Relaxed point defects in PCu4Se4I (I-4)

Each is one defect in a periodic cell, named by the atoms that it adds and removes. Nearby atoms may have rearranged, and its site needn't be the most stable one. Unless it was free, the lattice is the bulk crystal's, which may come from another functional.

One interstitial H atom (Cu20HI5P5Se20, charge +1), loosely relaxed in r2SCAN:
51
Lattice="0 8.7847 -5.5944 8.7847 0 -5.5944 -4.3923 -4.3923 -8.3917" pbc="T T T"
Cu 1.978 3.441 -16.722
Se 0.805 1.768 -15.462
I 4.404 0.038 -15.397
Se 2.642 5.163 -15.2
Cu -0.958 2.511 -14.042
Cu 2.512 1.087 -13.943
P 4.414 4.406 -13.927
Se 5.234 -2.613 -12.797
Se 1.574 -0.667 -12.674
Se 5.173 6.152 -12.653
Se 3.644 2.71 -12.619
Se -1.735 0.859 -12.485
I -0.02 4.437 -12.545
H 2.538 -1.258 -11.642
Cu -3.436 2.01 -11.234
Cu 5.426 1.992 -11.189
Cu 3.395 6.872 -11.209
P -0.093 0.111 -11.109
Cu 1.968 3.496 -11.118
Cu 6.824 5.4 -11.128
Cu -2.033 5.456 -11.125
Cu 3.962 -2.219 -10.928
Se -0.775 -1.693 -9.895
Se 0.78 1.814 -9.862
Se 7.994 7.086 -9.884
I 4.395 0.028 -9.763
Se -2.661 3.653 -9.684
Se 6.15 3.65 -9.672
Se 2.685 5.218 -9.659
Cu 0.93 -2.396 -8.386
Cu -2.399 -0.874 -8.39
Cu 7.827 2.449 -8.448
Cu -0.968 2.522 -8.382
P 4.414 4.421 -8.375
Cu 0.978 6.335 -8.418
Cu 6.384 -1.013 -8.335
Cu 2.416 1.01 -8.346
Se 3.607 2.686 -7.101
Se 1.739 -0.743 -6.886
Se -1.712 0.823 -6.882
Se 7.074 0.79 -6.919
I 0.018 4.431 -6.939
Se 1.73 8.018 -6.91
Cu 5.354 1.899 -5.682
P 0.017 0.032 -5.579
P -0.002 8.772 -5.613
Cu 2.014 3.454 -5.523
Se -0.756 -1.706 -4.295
Se 0.805 1.769 -4.295
I 4.393 0.032 -4.156
Cu 2.417 1.016 -2.719

One interstitial H atom (Cu20HI5P5Se20, charge -1), loosely relaxed in r2SCAN:
51
Lattice="0 8.7847 -5.5944 8.7847 0 -5.5944 -4.3923 -4.3923 -8.3917" pbc="T T T"
Cu 2.008 3.488 -16.682
Se 0.779 1.746 -15.529
I 4.377 0.026 -15.398
Se 2.794 5.106 -15.193
Cu 2.345 0.937 -13.962
Cu -0.968 2.436 -14.049
P 4.811 4.183 -13.633
H 5.845 3.694 -12.769
Se 5.167 -2.62 -12.705
Se 3.49 2.532 -12.637
I -0.017 4.396 -12.589
Se 5.179 6.267 -12.627
Se 1.74 -0.836 -12.492
Se -1.722 0.761 -12.532
Cu -3.373 1.933 -11.268
Cu 3.38 -2.074 -11.201
P 0.012 -0.029 -11.211
Cu 5.287 1.866 -11.201
Cu -1.952 5.444 -11.172
Cu 3.382 6.869 -11.204
Cu 1.912 3.392 -11.123
Cu 6.774 5.532 -11.059
Se -0.778 -1.715 -9.875
Se 0.833 1.669 -9.899
Se 8.036 7.123 -9.862
I 4.4 -0.085 -9.78
Se -2.558 3.6 -9.814
Se 6.088 3.62 -9.749
Se 2.637 5.169 -9.71
Cu 1.06 -2.522 -8.526
Cu -0.932 2.439 -8.518
Cu 7.807 2.492 -8.501
P -4.384 -4.358 -8.401
P 4.378 4.391 -8.413
Cu 0.983 6.342 -8.427
Cu -2.428 -0.942 -8.343
Cu 6.4 -0.944 -8.343
Cu 2.481 0.924 -8.348
Se 3.608 2.642 -7.121
I -0.04 4.42 -6.962
Se 1.702 -0.823 -6.928
Se -1.731 0.84 -6.913
Se 7.076 0.838 -6.922
Se 1.73 8.012 -6.911
Cu 5.353 1.93 -5.651
P 0.002 0.015 -5.621
Cu 1.954 3.407 -5.604
Se -0.773 -1.704 -4.303
Se 0.801 1.744 -4.31
I 4.379 0.011 -4.159
Cu 2.423 1.017 -2.719

One interstitial H atom (Cu20HI5P5Se20, atomic moments summing to 0.8 μB), loosely relaxed in r2SCAN:
51
Lattice="0 8.7847 -5.5944 8.7847 0 -5.5944 -4.3923 -4.3923 -8.3917" pbc="T T T"
Cu 1.97 3.491 -16.725
Se 0.794 1.8 -15.492
I 4.468 0.049 -15.443
Se 2.634 5.185 -15.187
Cu 2.558 1.145 -14.051
Cu -0.945 2.46 -14.007
P 4.392 4.408 -13.912
Se 1.7 -0.705 -12.899
Se 5.246 -2.63 -12.782
Se 3.603 2.705 -12.618
Se 5.166 6.155 -12.634
Se -1.71 0.823 -12.463
I -0.015 4.421 -12.535
H 2.636 -1.27 -11.825
Cu -3.37 2.015 -11.248
Cu 5.367 1.978 -11.171
Cu 3.399 6.893 -11.199
P -0.025 0.085 -11.084
Cu 1.94 3.449 -11.083
Cu -2.02 5.426 -11.115
Cu 6.821 5.45 -11.073
Cu 3.97 -2.234 -10.916
Se 8.008 7.117 -9.851
Se -0.822 -1.707 -9.843
Se 0.706 1.862 -9.78
I 4.352 0.016 -9.732
Se -2.676 3.651 -9.659
Se 6.133 3.652 -9.673
Se 2.68 5.222 -9.67
Cu 7.834 2.467 -8.45
Cu 0.926 -2.401 -8.399
P 4.398 4.426 -8.372
Cu 0.986 6.364 -8.423
Cu 6.377 -1.043 -8.345
Cu -2.391 -0.857 -8.322
Cu 2.341 1.019 -8.322
Cu -1.043 2.531 -8.326
Se 3.585 2.683 -7.109
Se 7.096 0.748 -6.967
Se 1.722 -0.757 -6.882
I -0.002 4.471 -6.912
Se 1.747 7.999 -6.877
Se -1.744 0.834 -6.83
Cu 5.379 1.872 -5.782
P 0.013 0.029 -5.561
P 0.004 8.772 -5.615
Cu 1.993 3.453 -5.525
Se -0.759 -1.724 -4.303
Se 0.822 1.762 -4.281
I 4.402 0.068 -4.175
Cu 2.421 1.008 -2.699
